Relaxed point defects in CdZn2S3 (Cc)

Each is one defect in a periodic cell, named by the atoms that it adds and removes. Nearby atoms may have rearranged, and its site needn't be the most stable one. Unless it was free, the lattice is the bulk crystal's, which may come from another functional.

Mo in place of one Cd atom (Cd7MoS24Zn16, charge +4), loosely relaxed in r2SCAN:
48
Lattice="-5.607 5.9019 6.3856 -5.607 -5.9019 6.3856 7.9663 5.9019 6.3942" pbc="T T T"
S 0.034 1.124 2.278
Cd -1.146 -1.162 3.203
S 2.107 0.954 5.49
S -1.039 3.08 5.528
S -4.551 -3.125 5.616
S -4.563 0.947 5.558
S -1.061 -1.118 5.695
S 2.39 4.795 5.714
S -4.576 5.112 5.797
Zn 1.184 2.919 6.34
Mo -5.613 -4.878 6.447
Zn -2.015 4.963 6.432
Cd -2.186 1.017 6.459
Zn 4.521 4.753 6.522
S -5.442 2.803 8.739
S 1.255 2.824 8.703
S -2.34 4.914 8.697
S -2.128 -3.096 8.762
S -5.671 -0.958 8.754
S 4.448 4.946 8.826
S 1.22 7.025 8.901
S -2.09 1.109 8.976
Zn 0.132 0.966 9.41
Zn 3.434 2.948 9.364
Cd 0.07 4.893 9.536
Zn -6.812 -2.74 9.61
Cd -3.274 -1.015 9.59
Zn -6.674 0.997 9.555
Zn -3.258 2.988 9.618
Zn -3.167 6.849 9.604
Zn 3.386 6.883 9.62
S -6.771 0.96 11.885
S 0.172 9.004 11.944
S -3.187 3.092 11.952
S 0.241 0.971 12.083
S 0.13 4.789 12.065
Cd -1.097 6.922 12.704
Cd -4.37 1.026 12.772
Zn -4.431 4.896 12.758
Zn -7.594 2.842 12.867
Zn -1.089 3.056 12.908
Zn 2.219 5.108 12.879
Zn 2.228 8.607 12.865
S -4.535 4.904 15.115
S -0.975 2.804 15.208
S -0.925 7.016 15.252
Cd -2.155 4.934 15.84
Zn -5.536 2.989 15.976

Mo in place of one Cd atom (Cd7MoS24Zn16, charge +2, atomic moments summing to 1.7 μB), loosely relaxed in r2SCAN:
48
Lattice="-5.607 5.9019 6.3856 -5.607 -5.9019 6.3856 7.9663 5.9019 6.3942" pbc="T T T"
S 0.05 1.119 2.35
Cd -1.118 -1.094 3.189
S -1.034 3.098 5.533
S -4.489 -2.984 5.608
S -4.583 0.959 5.561
S -1.067 -1.133 5.695
S 2.391 4.799 5.716
S -4.528 4.983 5.765
Mo -5.625 -4.868 6.416
Cd -2.187 1.02 6.424
Zn 1.189 2.918 6.37
Zn -2.152 4.953 6.404
Zn 4.569 4.839 6.481
S -2.119 -3.1 8.748
S -5.686 -0.963 8.74
S -5.463 2.806 8.745
S 1.278 2.813 8.726
S -2.318 4.922 8.718
S 4.454 4.926 8.812
S -2.1 1.109 8.95
S 1.243 7.021 8.904
Zn 0.117 0.984 9.534
Zn 3.453 2.947 9.525
Zn -6.756 -2.824 9.589
Cd -3.289 -1.023 9.582
Zn -6.693 0.987 9.557
Zn -3.274 2.992 9.61
Cd 0.083 4.883 9.551
Zn -3.249 6.861 9.573
Zn 3.434 6.879 9.617
S -6.789 0.952 11.897
S -3.49 6.858 11.881
S 0.173 8.997 11.946
S 0.132 0.961 12.026
S -3.19 3.093 11.955
S 0.135 4.791 12.082
Cd -1.081 6.923 12.715
Cd -4.398 1.028 12.768
Zn -7.743 2.844 12.811
Zn -4.438 4.902 12.773
Zn 2.303 4.978 12.82
Zn 2.308 8.744 12.825
Zn -1.038 2.965 12.855
S -4.54 4.93 15.123
S -0.962 2.817 15.19
S -0.94 7.012 15.249
Cd -2.151 4.921 15.917
Zn -5.529 2.995 15.973

Mo in place of one Cd atom (Cd7MoS24Zn16, atomic moments summing to 1.6 μB), loosely relaxed in r2SCAN:
48
Lattice="-5.607 5.9019 6.3856 -5.607 -5.9019 6.3856 7.9663 5.9019 6.3942" pbc="T T T"
S 0.079 1.144 2.319
Cd -1.069 -0.979 3.139
S -4.574 0.95 5.549
S -1.005 3.087 5.536
S -4.473 -2.762 5.604
S -1.04 -1.129 5.674
S 2.383 4.795 5.714
S -4.513 4.744 5.761
Mo -5.447 -4.885 6.289
Cd -2.182 1.013 6.399
Zn -5.634 2.822 6.42
Zn 1.195 2.906 6.403
Zn -2.242 4.893 6.383
Zn 4.611 4.93 6.412
S -2.111 -3.091 8.743
S -2.321 4.93 8.731
S -5.719 -0.94 8.766
S -5.514 2.794 8.772
S 1.282 2.805 8.755
S 4.475 4.942 8.764
S -2.118 1.118 8.931
S 1.248 7.013 8.903
Zn -3.335 6.886 9.547
Zn -6.705 -2.902 9.562
Cd -3.312 -1.02 9.571
Zn -6.74 0.991 9.61
Zn 0.097 0.976 9.635
Zn -3.318 3.002 9.599
Zn 3.468 3.017 9.614
Cd 0.073 4.874 9.577
Zn 3.464 6.88 9.604
S -3.474 6.856 11.892
S -6.849 0.953 11.951
S 0.16 0.953 12.008
S -3.199 3.079 11.952
S 0.154 8.977 11.952
S 0.116 4.795 12.105
Cd -4.439 1.021 12.758
Zn -7.835 2.906 12.782
Zn -0.99 2.863 12.8
Zn -4.427 4.9 12.781
Zn 2.317 4.978 12.822
Cd -1.082 6.921 12.763
S -4.533 4.937 15.128
S -0.944 2.808 15.16
S -0.988 7.016 15.298
Zn -5.525 2.998 15.982
Cd -2.142 4.871 15.987

Mo in place of one Cd atom (Cd7MoS24Zn16, charge -2, atomic moments summing to 1.7 μB), loosely relaxed in r2SCAN:
48
Lattice="-5.607 5.9019 6.3856 -5.607 -5.9019 6.3856 7.9663 5.9019 6.3942" pbc="T T T"
S 0.108 1.148 2.211
Cd -1.065 -0.898 3.163
S -0.992 3.085 5.532
S -4.442 -2.676 5.56
S -4.586 0.968 5.556
S -1.052 -1.192 5.704
S 2.39 4.777 5.718
S -4.444 4.678 5.769
Mo -5.218 -4.874 6.189
Cd -2.172 0.992 6.377
Zn -5.646 2.845 6.436
Zn 1.187 2.899 6.402
Zn -2.24 4.896 6.409
Zn 4.635 5.02 6.381
S 1.264 2.786 8.748
S 4.474 4.949 8.738
S -2.119 -3.105 8.777
S -5.731 -0.966 8.753
S -5.548 2.813 8.793
S -2.319 4.927 8.758
S -2.136 1.13 8.917
S 1.245 7.028 8.913
Zn -6.692 -2.977 9.541
Zn -3.392 6.88 9.532
Cd -3.324 -1.019 9.573
Zn -6.737 0.975 9.609
Zn -3.345 3.004 9.609
Zn 3.444 3.033 9.622
Cd 0.078 4.868 9.58
Zn 3.468 6.88 9.606
Zn 0.077 0.976 9.698
S -6.837 0.936 11.946
S -3.475 6.848 11.9
S 0.221 0.974 12.01
S -3.203 3.091 11.96
S 0.141 9.007 11.964
S 0.09 4.783 12.108
Cd -4.433 1.012 12.749
Zn -7.921 2.823 12.811
Zn -0.979 2.807 12.787
Zn -4.446 4.897 12.786
Zn 2.298 4.977 12.802
Cd -1.092 6.932 12.774
S -4.549 4.946 15.131
S -0.955 2.815 15.155
S -0.996 7.036 15.317
Zn -5.538 3.014 15.998
Cd -2.168 4.89 16.034

Mo in place of one Cd atom (Cd7MoS24Zn16, charge -1, atomic moments summing to 2.6 μB), relaxed in r2SCAN:
48
Lattice="-5.607 5.9019 6.3856 -5.607 -5.9019 6.3856 7.9663 5.9019 6.3942" pbc="T T T"
S 0.084 1.14 2.269
Cd -1.073 -0.943 3.115
S -4.597 0.952 5.547
S -0.99 3.078 5.535
S -4.413 -2.722 5.604
S -1.041 -1.129 5.663
S 2.363 4.782 5.706
S -4.419 4.658 5.815
Mo -5.349 -4.925 6.144
Zn -5.64 -0.947 6.424
Cd -2.198 1.013 6.37
Zn -5.643 2.828 6.437
Zn 1.189 2.894 6.399
Zn -2.208 4.89 6.418
Zn 4.592 4.963 6.414
S 1.269 2.786 8.748
S -2.117 -3.098 8.762
S -5.717 -0.966 8.764
S -5.523 2.801 8.789
S -2.306 4.936 8.764
S 4.46 4.932 8.765
S -2.123 1.126 8.906
S 1.246 7.015 8.908
Zn -6.701 -2.953 9.544
Zn -3.373 6.884 9.532
Cd -3.306 -1.011 9.563
Zn -6.729 0.978 9.608
Zn -3.32 3.003 9.596
Cd 0.094 4.864 9.583
Zn 3.479 6.894 9.592
Zn 0.103 0.97 9.682
Zn 3.442 2.982 9.666
S -6.83 0.949 11.95
S -3.222 3.092 11.949
S -3.442 6.857 11.898
S 0.154 9.005 11.95
S 0.052 0.963 12.007
S 0.122 4.772 12.109
Cd -4.423 1.019 12.757
Zn -7.847 2.893 12.793
Zn -1.016 2.855 12.814
Zn -4.443 4.915 12.767
Cd -1.049 6.922 12.75
S -4.559 4.94 15.109
S -0.973 2.864 15.181
S -0.962 7.038 15.277
Zn -5.527 3.006 15.981
Cd -2.207 4.971 16.088

Mo in place of one Cd atom (Cd7MoS24Zn16, charge +1, atomic moments summing to 2.5 μB), loosely relaxed in r2SCAN:
48
Lattice="-5.607 5.9019 6.3856 -5.607 -5.9019 6.3856 7.9663 5.9019 6.3942" pbc="T T T"
S 0.071 1.141 2.319
Cd -1.077 -1.029 3.145
S -1.017 3.093 5.525
S -4.488 -2.79 5.615
S -4.573 0.956 5.553
S -1.044 -1.125 5.672
S 2.387 4.801 5.719
S -4.531 4.772 5.763
Mo -5.499 -4.886 6.314
Cd -2.179 1.017 6.411
Zn 1.192 2.916 6.388
Zn -2.214 4.909 6.392
Zn 4.598 4.884 6.44
S -2.116 -3.087 8.744
S 1.276 2.813 8.744
S -2.325 4.922 8.726
S -5.706 -0.932 8.758
S -5.489 2.787 8.766
S 4.474 4.937 8.781
S -2.098 1.11 8.943
S 1.246 7.017 8.903
Zn -6.717 -2.858 9.56
Cd -3.305 -1.018 9.58
Zn -6.734 0.993 9.602
Zn 0.118 0.977 9.589
Zn -3.293 2.989 9.612
Zn 3.453 3.002 9.586
Cd 0.073 4.883 9.568
Zn -3.29 6.878 9.552
Zn 3.451 6.877 9.607
S -6.844 0.956 11.941
S -3.491 6.858 11.879
S 0.154 0.947 12.017
S -3.185 3.077 11.96
S 0.155 8.972 11.954
S 0.125 4.805 12.098
Cd -4.433 1.023 12.763
Zn -7.807 2.901 12.792
Zn -0.993 2.913 12.818
Zn -4.428 4.895 12.774
Zn 2.313 4.998 12.824
Cd -1.1 6.921 12.756
Zn 2.317 8.71 12.822
S -4.534 4.928 15.125
S -0.943 2.803 15.165
S -0.986 7.016 15.295
Zn -5.528 2.994 15.981
Cd -2.146 4.871 15.956

Mo in place of one Cd atom (Cd15MoS48Zn32, charge +3, atomic moments summing to 0.9 μB), loosely relaxed in r2SCAN:
96
Lattice="4.4274 0 -12.7755 -13.5733 0 -0.0086 -6.7866 11.8039 -0.0043" pbc="T T T"
Mo -9.127 1.035 -12.767
Cd -2.312 1.025 -12.766
Zn -2.366 4.909 -12.763
Cd -5.763 6.898 -12.774
Cd -12.544 6.955 -12.781
Zn -5.617 2.853 -12.712
Zn 1.008 3.024 -12.671
Zn -9.263 5.071 -12.697
Zn -2.475 8.642 -12.698
Zn -9.138 8.811 -12.739
Zn -5.773 10.71 -12.692
Zn -12.397 10.861 -12.729
S -9.126 1.126 -10.506
S -5.663 2.816 -10.403
S 1.112 2.813 -10.377
S -2.472 4.938 -10.43
S -9.219 4.961 -10.412
S -9.037 8.706 -10.404
S -2.22 8.7 -10.414
S -12.631 10.823 -10.436
S -5.866 10.859 -10.396
S -2.301 1.124 -10.252
S -12.451 7.01 -10.27
S -5.659 7.042 -10.266
Zn -10.322 3.13 -9.553
Cd -6.823 4.92 -9.571
Cd -0.103 4.912 -9.556
Zn -3.46 6.87 -9.551
Cd -3.512 10.671 -9.562
Cd -10.225 10.775 -9.561
Zn -6.707 0.955 -9.542
Zn -0.107 0.987 -9.531
Zn -3.454 3.013 -9.541
Zn -10.253 6.91 -9.539
Zn -13.602 8.88 -9.546
Zn -6.858 8.893 -9.543
S -6.984 0.958 -7.263
S -0.193 0.973 -7.206
S -10.135 3.076 -7.248
S -3.391 3.1 -7.207
S -10.354 6.852 -7.216
S -3.567 6.885 -7.222
S -13.532 8.995 -7.222
S -6.75 9.006 -7.21
S -13.571 4.787 -7.058
S -6.782 4.806 -7.069
S -16.961 10.703 -7.083
S -10.199 10.686 -7.045
Cd -11.374 1.029 -6.421
Cd -4.581 1.028 -6.383
Zn -7.936 2.918 -6.402
Zn -1.201 2.918 -6.405
Zn -11.356 4.91 -6.391
Zn -4.571 4.944 -6.39
Cd -14.747 6.934 -6.401
Cd -7.963 6.937 -6.394
Zn -11.352 8.782 -6.361
Zn -4.569 8.807 -6.364
Zn -14.743 10.802 -6.402
Zn -7.976 10.817 -6.409
S -7.827 2.804 -4.055
S -14.832 10.85 -4.064
S -1.097 2.835 -4.037
S -11.456 4.909 -4.026
S -4.681 4.97 -4.047
S -11.263 8.676 -4.017
S -4.469 8.737 -4
S -8.069 10.822 -4.042
S -11.251 1.117 -3.889
S -14.678 7.042 -3.883
S -7.896 7.017 -3.873
S -4.479 1.119 -3.832
Zn -2.252 0.98 -3.356
Zn -12.479 2.971 -3.335
Cd -5.677 10.812 -3.297
Zn -9.017 0.99 -3.227
Zn -5.65 3.037 -3.2
Cd -9.047 4.859 -3.236
Cd -2.301 4.925 -3.242
Zn -12.476 6.859 -3.209
Zn -5.687 6.901 -3.209
Zn -15.838 8.934 -3.21
Zn -9.084 8.881 -3.212
Cd -12.453 10.755 -3.223
S -9.127 0.964 -0.873
S -12.572 6.849 -0.851
S -5.781 6.875 -0.854
S -15.763 9.02 -0.85
S -12.454 2.856 -0.786
S -5.548 3.099 -0.835
S -8.978 8.986 -0.848
S -2.145 0.975 -0.692
S -15.802 4.807 -0.72
S -9.021 4.76 -0.705
S -12.363 10.686 -0.693
S -19.262 10.957 -0.625

Mo in place of one Cd atom (Cd7MoS24Zn16, charge +3, atomic moments summing to 0.9 μB), loosely relaxed in HSE06:
48
Lattice="-5.607 5.9019 6.3856 -5.607 -5.9019 6.3856 7.9663 5.9019 6.3942" pbc="T T T"
S 0.009 1.124 2.27
Cd -1.128 -1.124 3.194
S 2.108 0.956 5.496
S -1.048 3.085 5.527
S -4.503 -3.101 5.609
S -4.555 0.952 5.564
S -1.071 -1.117 5.685
S 2.393 4.806 5.714
S -4.54 5.107 5.762
Mo -5.621 -4.863 6.411
Cd -2.176 1.018 6.446
Zn 1.178 2.93 6.355
Zn -2.089 4.965 6.421
Zn 4.557 4.811 6.498
S -5.661 -0.959 8.75
S -5.454 2.812 8.746
S 1.26 2.824 8.718
S -2.317 4.916 8.715
S -2.132 -3.091 8.757
S 4.463 4.931 8.822
S 1.23 7.01 8.897
S -2.099 1.099 8.962
Zn 0.126 0.972 9.458
Zn 3.44 2.944 9.462
Cd 0.08 4.885 9.542
Zn -6.784 -2.786 9.588
Cd -3.279 -1.021 9.597
Zn -6.687 0.992 9.561
Zn -3.263 2.989 9.622
Zn -3.197 6.852 9.593
Zn 3.413 6.877 9.615
S -6.771 0.962 11.897
S 0.17 8.989 11.944
S -3.188 3.08 11.96
S 0.203 0.96 12.106
S 0.131 4.798 12.063
Cd -1.101 6.919 12.705
Cd -4.384 1.023 12.775
Zn -7.688 2.849 12.835
Zn -4.439 4.888 12.766
Zn -1.056 3.008 12.879
Zn 2.253 5.06 12.855
Zn 2.251 8.647 12.856
S -4.529 4.912 15.122
S -0.979 2.821 15.203
S -0.938 7.009 15.239
Cd -2.157 4.935 15.883
Zn -5.532 2.984 15.972

Mo in place of one Cd atom (Cd7MoS24Zn16, charge +2, atomic moments summing to 1.7 μB), relaxed in HSE06:
48
Lattice="-5.607 5.9019 6.3856 -5.607 -5.9019 6.3856 7.9663 5.9019 6.3942" pbc="T T T"
S 0.045 1.11 2.325
Cd -1.114 -1.094 3.188
S -1.043 3.09 5.531
S -4.507 -3.001 5.612
S -4.573 0.963 5.571
S -1.069 -1.122 5.686
S 2.384 4.805 5.711
S -4.539 4.994 5.764
Mo -5.621 -4.873 6.414
Cd -2.188 1.019 6.427
Zn 1.182 2.92 6.371
Zn -2.153 4.959 6.4
Zn 4.566 4.843 6.476
S -2.123 -3.093 8.749
S -5.667 -0.964 8.742
S -5.47 2.809 8.749
S 1.267 2.816 8.732
S -2.305 4.922 8.718
S 4.467 4.93 8.811
S -2.101 1.103 8.946
S 1.238 7.012 8.896
Zn 0.122 0.975 9.539
Zn 3.449 2.952 9.523
Zn -6.757 -2.823 9.583
Cd -3.284 -1.023 9.586
Zn -6.695 0.983 9.558
Zn -3.274 2.992 9.612
Cd 0.085 4.883 9.552
Zn -3.247 6.859 9.572
Zn 3.43 6.878 9.622
S -6.78 0.962 11.902
S -3.476 6.86 11.887
S 0.164 8.99 11.948
S 0.158 0.966 12.038
S -3.194 3.082 11.958
S 0.132 4.798 12.072
Cd -1.08 6.92 12.718
Cd -4.4 1.024 12.772
Zn -7.75 2.855 12.809
Zn -4.435 4.898 12.773
Zn 2.305 4.977 12.818
Zn 2.304 8.747 12.826
Zn -1.038 2.97 12.854
S -4.523 4.924 15.126
S -0.969 2.82 15.193
S -0.95 7.008 15.246
Cd -2.149 4.92 15.919
Zn -5.529 2.992 15.974

Mo in place of one Cd atom (Cd7MoS24Zn16, charge +1, atomic moments summing to 2.5 μB), relaxed in HSE06:
48
Lattice="-5.607 5.9019 6.3856 -5.607 -5.9019 6.3856 7.9663 5.9019 6.3942" pbc="T T T"
S 0.073 1.133 2.286
Cd -1.072 -1.022 3.14
S -1.025 3.086 5.523
S -4.502 -2.802 5.627
S -4.564 0.959 5.56
S -1.045 -1.115 5.66
S 2.383 4.812 5.713
S -4.546 4.787 5.764
Mo -5.494 -4.886 6.306
Cd -2.179 1.016 6.412
Zn 1.186 2.921 6.386
Zn -2.222 4.907 6.392
Zn 4.6 4.891 6.434
S -2.123 -3.08 8.747
S 1.274 2.821 8.748
S -2.315 4.92 8.729
S -5.692 -0.937 8.762
S -5.5 2.793 8.769
S 4.488 4.94 8.779
S -2.099 1.105 8.935
S 1.241 7.009 8.898
Zn -6.711 -2.868 9.555
Cd -3.302 -1.015 9.584
Zn -6.736 0.99 9.604
Zn 0.124 0.974 9.588
Zn -3.296 2.985 9.611
Zn 3.456 3.007 9.593
Cd 0.075 4.885 9.57
Zn -3.293 6.876 9.551
Zn 3.45 6.876 9.61
S -6.839 0.96 11.947
S -3.476 6.862 11.886
S 0.183 0.948 12.019
S -3.19 3.065 11.961
S 0.147 8.963 11.958
S 0.115 4.812 12.09
Cd -4.436 1.022 12.769
Zn -7.811 2.911 12.79
Zn -0.992 2.909 12.813
Zn -4.425 4.893 12.774
Zn 2.306 5.001 12.826
Cd -1.102 6.919 12.767
Zn 2.311 8.713 12.824
S -4.52 4.922 15.127
S -0.943 2.805 15.165
S -0.996 7.008 15.299
Zn -5.531 2.991 15.984
Cd -2.145 4.866 15.963

Mo in place of one Cd atom (Cd7MoS24Zn16, atomic moments summing to 1.6 μB), relaxed in HSE06:
48
Lattice="-5.607 5.9019 6.3856 -5.607 -5.9019 6.3856 7.9663 5.9019 6.3942" pbc="T T T"
S 0.077 1.138 2.283
Cd -1.064 -0.966 3.126
S -1.011 3.08 5.53
S -4.471 -2.778 5.611
S -4.575 0.953 5.556
S -1.038 -1.119 5.659
S 2.377 4.805 5.71
S -4.513 4.758 5.756
Mo -5.439 -4.888 6.267
Cd -2.185 1.011 6.394
Zn -5.637 2.834 6.419
Zn 1.189 2.911 6.401
Zn -2.243 4.888 6.391
Zn 4.614 4.943 6.405
S -2.121 -3.082 8.749
S -2.318 4.931 8.742
S -5.708 -0.942 8.767
S -5.521 2.804 8.773
S 1.271 2.812 8.76
S 4.487 4.944 8.758
S -2.118 1.108 8.918
S 1.241 7.005 8.898
Zn -3.353 6.891 9.546
Zn -6.695 -2.916 9.55
Cd -3.312 -1.018 9.575
Zn -6.742 0.99 9.612
Zn 0.098 0.973 9.648
Zn -3.315 2.992 9.603
Zn 3.462 3.026 9.622
Cd 0.072 4.877 9.581
Zn 3.462 6.879 9.603
S -3.456 6.861 11.901
S -6.842 0.953 11.957
S 0.179 0.95 12.012
S -3.2 3.069 11.96
S 0.146 8.972 11.959
S 0.112 4.799 12.102
Cd -4.438 1.019 12.764
Zn -7.833 2.914 12.781
Zn -0.98 2.853 12.795
Zn -4.424 4.899 12.781
Zn 2.319 4.967 12.821
Cd -1.083 6.92 12.776
S -4.523 4.932 15.133
S -0.943 2.812 15.159
S -1.003 7.013 15.307
Zn -5.529 2.996 15.987
Cd -2.146 4.865 15.993

Mo in place of one Cd atom (Cd7MoS24Zn16, charge -1, atomic moments summing to 2.7 μB), loosely relaxed in HSE06:
48
Lattice="-5.607 5.9019 6.3856 -5.607 -5.9019 6.3856 7.9663 5.9019 6.3942" pbc="T T T"
S 0.06 1.137 2.259
Cd -1.08 -0.951 3.115
S -0.987 3.061 5.523
S -4.402 -2.725 5.593
S -4.587 0.945 5.559
S -1.035 -1.11 5.652
S 2.351 4.786 5.707
S -4.396 4.644 5.802
Mo -5.349 -4.94 6.123
Zn -5.64 -0.957 6.422
Cd -2.192 1.013 6.379
Zn -5.644 2.823 6.435
Zn 1.184 2.892 6.405
Zn -2.188 4.88 6.422
Zn 4.585 4.967 6.411
S -2.124 -3.093 8.757
S -5.699 -0.956 8.765
S -5.527 2.799 8.79
S 1.266 2.804 8.757
S -2.296 4.933 8.771
S 4.461 4.931 8.763
S -2.12 1.116 8.904
S 1.249 7.013 8.897
Zn -6.718 -2.94 9.532
Zn -3.386 6.884 9.523
Cd -3.304 -1.012 9.569
Zn -6.726 0.974 9.62
Zn -3.317 2.993 9.599
Cd 0.097 4.871 9.583
Zn 3.48 6.896 9.598
Zn 0.116 0.969 9.683
Zn 3.449 2.969 9.658
S -3.441 6.863 11.892
S -6.824 0.951 11.965
S 0.047 0.974 12.01
S -3.224 3.085 11.957
S 0.146 8.997 11.958
S 0.113 4.783 12.101
Cd -1.059 6.922 12.749
Cd -4.427 1.019 12.762
Zn -7.836 2.906 12.786
Zn -1.02 2.865 12.833
Zn -4.437 4.918 12.769
S -4.555 4.925 15.112
S -1.001 2.887 15.198
S -0.952 7.03 15.263
Zn -5.533 2.998 15.986
Cd -2.218 4.999 16.095

Mo in place of one Cd atom (Cd7MoS24Zn16, charge +4), loosely relaxed in HSE06:
48
Lattice="-5.607 5.9019 6.3856 -5.607 -5.9019 6.3856 7.9663 5.9019 6.3942" pbc="T T T"
S 0.028 1.121 2.258
Cd -1.151 -1.173 3.207
S -1.042 3.063 5.525
S -4.565 -3.139 5.633
S -4.556 0.949 5.564
S -1.062 -1.101 5.685
S 2.383 4.806 5.71
S -4.582 5.133 5.796
Zn 1.182 2.923 6.339
Mo -5.628 -4.869 6.436
Zn -1.979 4.959 6.445
Cd -2.193 1.018 6.461
Zn 4.513 4.746 6.524
S -5.445 2.809 8.749
S 1.249 2.836 8.704
S -2.322 4.91 8.705
S -2.132 -3.087 8.769
S -5.651 -0.96 8.753
S 4.46 4.945 8.827
S 1.214 7.014 8.892
S -2.099 1.102 8.964
Zn 0.131 0.97 9.385
Zn 3.433 2.947 9.355
Cd 0.074 4.893 9.536
Zn -6.826 -2.724 9.61
Cd -3.271 -1.014 9.598
Zn -6.673 0.993 9.555
Zn -3.254 2.985 9.623
Zn -3.146 6.845 9.612
Zn 3.379 6.874 9.623
S -6.759 0.963 11.887
S -3.486 6.857 11.883
S 0.164 8.995 11.943
S -3.195 3.084 11.955
S 0.253 0.978 12.082
S 0.116 4.796 12.05
Cd -1.1 6.919 12.703
Cd -4.37 1.025 12.777
Zn -4.429 4.894 12.76
Zn -7.563 2.85 12.877
Zn -1.099 3.069 12.912
Zn 2.207 5.113 12.876
Zn 2.214 8.592 12.877
S -4.524 4.9 15.119
S -0.989 2.804 15.212
S -0.93 7.009 15.245
Cd -2.153 4.934 15.822
Zn -5.535 2.983 15.977

Mo in place of one Cd atom (Cd7MoS24Zn16, charge -2, atomic moments summing to 1.9 μB), loosely relaxed in HSE06:
48
Lattice="-5.607 5.9019 6.3856 -5.607 -5.9019 6.3856 7.9663 5.9019 6.3942" pbc="T T T"
S 0.062 1.13 2.25
Cd -1.073 -0.927 3.161
S -4.434 -2.664 5.545
S -0.991 3.066 5.53
S -4.579 0.964 5.557
S -1.047 -1.163 5.693
S 2.387 4.797 5.71
S -4.434 4.671 5.75
Mo -5.21 -4.875 6.204
Cd -2.18 0.991 6.382
Zn 1.191 2.907 6.399
Zn -2.233 4.89 6.409
Zn 4.635 5.007 6.384
S 1.258 2.801 8.75
S 4.482 4.958 8.743
S -2.122 -3.094 8.769
S -5.723 -0.955 8.76
S -5.54 2.814 8.788
S -2.312 4.924 8.761
S -2.132 1.113 8.913
S 1.239 7.016 8.902
Zn -6.702 -2.959 9.541
Zn -3.398 6.882 9.52
Cd -3.326 -1.016 9.57
Zn -6.734 0.983 9.616
Zn -3.335 2.99 9.607
Zn 3.449 3.027 9.608
Cd 0.079 4.873 9.583
Zn 3.464 6.886 9.607
Zn 0.085 0.978 9.706
S -3.477 6.85 11.893
S -6.822 0.932 11.954
S 0.203 0.977 12.028
S -3.199 3.071 11.964
S 0.132 8.982 11.966
S 0.084 4.809 12.104
Cd -4.434 1.012 12.757
Zn -7.912 2.83 12.798
Zn -0.975 2.829 12.793
Zn -4.438 4.889 12.786
Zn 2.297 4.981 12.807
Cd -1.104 6.931 12.781
Zn 2.318 8.742 12.825
S -4.541 4.942 15.135
S -0.965 2.828 15.16
S -0.992 7.021 15.306
Zn -5.537 3.007 15.998
Cd -2.173 4.896 16.027

Mn in place of one Cd atom (Cd7MnS24Zn16, charge +3, atomic moments summing to 3.7 μB), loosely relaxed in r2SCAN:
48
Lattice="-5.607 5.9019 6.3856 -5.607 -5.9019 6.3856 7.9663 5.9019 6.3942" pbc="T T T"
S 0.088 1.132 2.307
Cd -1.077 -1.035 3.141
S 2.11 0.958 5.499
S -1.031 3.104 5.514
S -4.524 -2.931 5.646
S -4.595 0.962 5.559
S -1.063 -1.138 5.67
S 2.4 4.815 5.73
S -4.557 4.914 5.797
Mn -5.593 -4.886 6.387
Cd -2.175 1.019 6.394
Zn -5.63 2.869 6.411
Zn 1.187 2.926 6.368
Zn -2.214 4.93 6.394
Zn 4.625 4.882 6.441
S -5.696 -0.944 8.743
S 1.274 2.818 8.732
S -2.319 4.914 8.728
S -2.119 -3.09 8.752
S -5.478 2.798 8.755
S 4.461 4.927 8.796
S -2.093 1.106 8.932
S 1.246 7.012 8.918
Zn -6.721 -2.858 9.544
Cd -3.294 -1.013 9.579
Zn -6.706 0.992 9.576
Zn 0.133 0.974 9.564
Zn -3.282 2.977 9.604
Zn 3.441 2.975 9.595
Cd 0.076 4.876 9.576
Zn -3.27 6.866 9.556
Zn 3.462 6.879 9.599
S -6.832 0.957 11.927
S 0.156 0.957 12
S -3.183 3.071 11.961
S 0.163 8.97 11.954
S 0.131 4.811 12.111
Cd -4.427 1.026 12.765
Zn -7.816 2.878 12.799
Zn -0.985 2.918 12.82
Zn -4.429 4.891 12.759
Zn 2.34 4.953 12.795
Cd -1.103 6.927 12.767
S -4.538 4.92 15.115
S -0.955 2.817 15.175
S -0.968 7.016 15.309
Zn -5.528 2.995 15.978
Cd -2.159 4.897 15.981

Mn in place of one Cd atom (Cd7MnS24Zn16, charge +1, atomic moments summing to 3.8 μB), relaxed in r2SCAN:
48
Lattice="-5.607 5.9019 6.3856 -5.607 -5.9019 6.3856 7.9663 5.9019 6.3942" pbc="T T T"
S 0.049 1.124 2.38
Cd -1.095 -1.03 3.163
S -1.018 3.092 5.539
S -4.464 -2.92 5.605
S -4.588 0.958 5.563
S -1.048 -1.122 5.69
S 2.377 4.786 5.725
S -4.499 4.896 5.751
Mn -5.616 -4.887 6.405
Zn -5.604 -0.991 6.391
Cd -2.189 1.02 6.414
Zn -5.596 2.901 6.398
Zn 1.186 2.9 6.394
Zn -2.224 4.933 6.365
Zn 4.589 4.902 6.444
S -2.11 -3.091 8.728
S -5.699 -0.961 8.735
S -5.486 2.807 8.748
S -2.32 4.934 8.714
S 1.28 2.797 8.754
S 4.455 4.923 8.794
S -2.113 1.113 8.949
S 1.248 7.016 8.909
Zn -3.308 6.885 9.529
Zn -6.718 -2.878 9.57
Cd -3.305 -1.029 9.582
Zn -6.703 0.984 9.565
Zn 0.107 0.98 9.622
Zn -3.297 3.007 9.607
Zn 3.465 2.964 9.607
Cd 0.077 4.875 9.565
Zn 3.461 6.882 9.616
S -6.807 0.956 11.91
S -3.471 6.86 11.878
S 0.076 0.953 12.028
S -3.199 3.097 11.958
S 0.173 8.997 11.953
S 0.142 4.786 12.096
Cd -1.059 6.922 12.726
Cd -4.412 1.026 12.764
Zn -7.822 2.876 12.76
Zn -1.009 2.906 12.818
Zn -4.432 4.913 12.777
S -4.535 4.942 15.133
S -0.952 2.819 15.174
S -0.959 7.013 15.263
Zn -5.526 2.999 15.98
Cd -2.14 4.901 15.974
